Relaxed surfaces of Y3C4 (P4/mnc)

Miller indices refer to the conventional cell with roughly a = 8.1 Å, c = 16.0 Å. A slab's termination, or an adsorbate's site, needn't be the most stable one. Unless it was free, the lattice is the bulk crystal's, which may come from another functional.

A (100) slab with C2Y19 beyond the crystal's formula (C118Y106), relaxed in r2SCAN:
224
Lattice="16.0019 0 0 0 16.2359 0 0 0 29.9837" pbc="T T F"
Y 16 6.652 7.838
Y 15.984 14.945 7.867
Y 13.181 8.968 8.73
Y 2.902 0.839 8.765
Y 8.012 7.213 8.765
Y 2.851 8.954 8.751
Y 8.022 15.295 8.774
Y 13.054 0.97 8.871
Y 10.282 4.686 9.326
Y 5.666 4.832 9.342
C 7.959 4.998 9.348
C 13.51 11.402 9.325
Y 0.188 3.294 9.431
C 2.64 3.293 9.394
Y 0.03 11.443 9.427
C 2.619 11.394 9.395
Y 5.667 12.927 9.358
Y 10.312 12.879 9.378
C 7.993 13.051 9.367
C 3.888 2.972 9.739
C 3.87 11.08 9.739
C 12.262 11.122 9.699
C 0.022 5.685 9.835
C 0.009 13.852 9.799
C 10.338 2.414 10.058
Y 2.415 5.814 10.145
Y 13.615 5.847 10.131
Y 2.386 13.919 10.128
Y 13.617 13.913 10.102
C 5.079 2.519 10.154
C 5.072 10.648 10.166
C 11.107 10.657 10.208
Y 7.901 2.376 10.277
Y 7.899 10.498 10.31
C 11.627 2.431 10.37
C 13.484 8.132 10.844
C 2.557 0.029 10.878
C 7.319 8.117 10.919
C 8.676 8.137 10.911
C 2.54 8.159 10.872
C 7.317 16.207 10.922
C 8.658 16.169 10.943
C 13.52 16.217 10.858
Y 0.014 0.055 10.977
Y 10.931 8.126 11.046
Y 0.015 8.165 10.961
Y 10.902 0.006 11.073
Y 5.073 8.14 11.08
Y 5.066 16.222 11.088
C 10.838 5.559 11.649
C 0.053 2.528 11.669
C 5.209 5.601 11.692
C 0.008 10.642 11.689
C 5.208 13.703 11.706
C 10.789 13.693 11.703
Y 2.403 2.372 11.802
Y 13.627 2.381 11.759
Y 7.99 5.746 11.771
Y 2.365 10.503 11.785
Y 13.63 10.494 11.76
Y 7.982 13.835 11.8
C 12.06 5.235 12.124
C 12.023 13.377 12.145
C 3.989 5.278 12.162
C 3.978 13.389 12.163
C 7.963 3.176 12.489
C 2.749 4.901 12.51
C 13.326 4.917 12.451
C 7.982 11.292 12.475
C 2.732 13.017 12.501
C 13.275 13.014 12.467
Y 10.349 3.221 12.609
Y 0.002 4.846 12.622
Y 0.005 12.965 12.641
Y 5.635 3.256 12.688
Y 10.344 11.348 12.666
Y 5.628 11.367 12.709
Y 7.997 0.741 13.322
C 0.01 7.283 13.336
Y 2.346 7.321 13.308
Y 13.675 7.316 13.291
Y 7.995 8.859 13.317
C 0.009 15.401 13.345
Y 2.348 15.428 13.313
Y 13.672 15.427 13.282
C 10.788 0.782 13.446
C 10.817 8.904 13.441
C 5.178 0.798 13.459
C 5.186 8.915 13.47
C 3.955 1.225 13.816
C 12.021 1.21 13.765
C 3.96 9.346 13.813
C 12.043 9.338 13.783
C 13.257 1.568 14.15
C 8.004 6.506 14.128
C 7.99 14.621 14.146
C 2.72 1.563 14.215
Y 0.008 1.668 14.233
Y 5.66 6.404 14.197
Y 10.35 6.39 14.161
C 2.725 9.688 14.21
C 13.279 9.684 14.175
Y 15.997 9.791 14.232
Y 5.648 14.51 14.212
Y 10.335 14.505 14.182
C 0.66 4.057 14.994
Y 2.966 4.064 15.011
C 5.487 4.067 15.007
Y 8.01 4.059 14.964
C 10.52 4.06 14.973
Y 13.04 4.059 14.966
C 15.345 4.052 14.986
C 0.657 12.184 14.998
Y 2.962 12.177 15.018
C 5.482 12.176 15.011
Y 7.992 12.177 15.02
C 10.515 12.169 14.976
Y 13.036 12.172 14.972
C 15.342 12.179 14.99
C 8.012 1.615 15.838
Y 5.666 1.731 15.802
Y 10.353 1.726 15.772
Y 0.004 6.445 15.751
C 13.277 6.548 15.774
C 2.723 6.552 15.808
Y 5.652 9.846 15.823
Y 10.342 9.832 15.786
Y 15.994 14.568 15.751
C 2.745 14.668 15.834
C 13.282 14.672 15.769
C 7.997 9.73 15.856
C 3.959 6.898 16.201
C 12.042 6.89 16.171
C 3.981 15.026 16.219
C 12.047 15.011 16.168
C 5.185 7.332 16.543
C 10.816 7.321 16.513
C 10.824 15.438 16.525
C 5.214 15.454 16.538
C 15.993 0.835 16.639
C 15.992 8.953 16.648
Y 2.33 0.809 16.702
Y 13.654 0.807 16.67
Y 8.007 7.377 16.667
Y 2.327 8.92 16.692
Y 13.656 8.915 16.676
Y 8.005 15.495 16.662
Y 15.997 3.271 17.343
Y 5.658 4.888 17.318
Y 10.374 4.868 17.275
Y 10.367 12.98 17.296
Y 16 11.39 17.361
Y 5.653 13.015 17.375
C 2.727 3.222 17.517
C 13.27 3.219 17.483
C 8.02 4.944 17.508
C 2.676 11.319 17.532
C 13.253 11.335 17.473
C 8.039 13.06 17.494
C 12.024 2.847 17.82
C 3.979 2.859 17.839
C 12.013 10.958 17.822
C 3.942 11.001 17.859
Y 8.02 2.401 18.184
Y 2.372 5.742 18.224
Y 13.637 5.733 18.199
Y 8.012 10.49 18.212
Y 2.375 13.855 18.225
Y 13.599 13.864 18.182
C 5.213 2.543 18.28
C 10.794 2.533 18.278
C 15.994 5.594 18.295
C 10.793 10.634 18.292
C 5.164 10.677 18.334
C 15.949 13.708 18.315
Y 10.936 0.014 18.896
Y 5.071 8.11 18.938
Y 10.929 8.096 18.904
Y 5.1 16.23 18.911
C 7.344 0.067 19.041
Y 15.987 8.071 19.023
Y 15.988 16.181 19.007
C 2.482 0.019 19.126
C 8.685 0.029 19.061
C 2.518 8.104 19.14
C 7.326 8.099 19.073
C 8.683 8.119 19.065
C 13.462 8.077 19.112
C 13.445 16.207 19.106
C 4.375 13.805 19.614
Y 8.103 5.738 19.674
Y 8.101 13.86 19.706
C 4.895 5.579 19.776
C 10.93 5.588 19.818
Y 13.587 10.422 19.839
C 10.923 13.717 19.83
Y 2.385 2.323 19.881
Y 13.616 2.317 19.855
Y 2.387 10.389 19.853
C 5.664 13.822 19.926
C 15.98 10.551 20.149
C 15.993 2.384 20.185
C 12.132 5.156 20.245
C 12.114 13.264 20.245
C 3.74 5.113 20.284
C 8.009 3.185 20.617
Y 10.335 3.309 20.626
Y 5.69 3.357 20.606
C 13.382 4.842 20.589
Y 15.972 4.793 20.557
C 8.043 11.238 20.636
Y 10.336 11.404 20.642
C 13.362 12.943 20.59
Y 15.814 12.942 20.553
C 2.492 4.834 20.659
Y 5.72 11.55 20.658
Y 2.948 15.266 21.112
Y 7.98 0.941 21.21
Y 13.151 7.282 21.232
Y 7.99 9.023 21.218
Y 13.099 15.397 21.219
Y 2.821 7.268 21.254
Y 0.018 1.291 22.116
Y 0.002 9.584 22.146
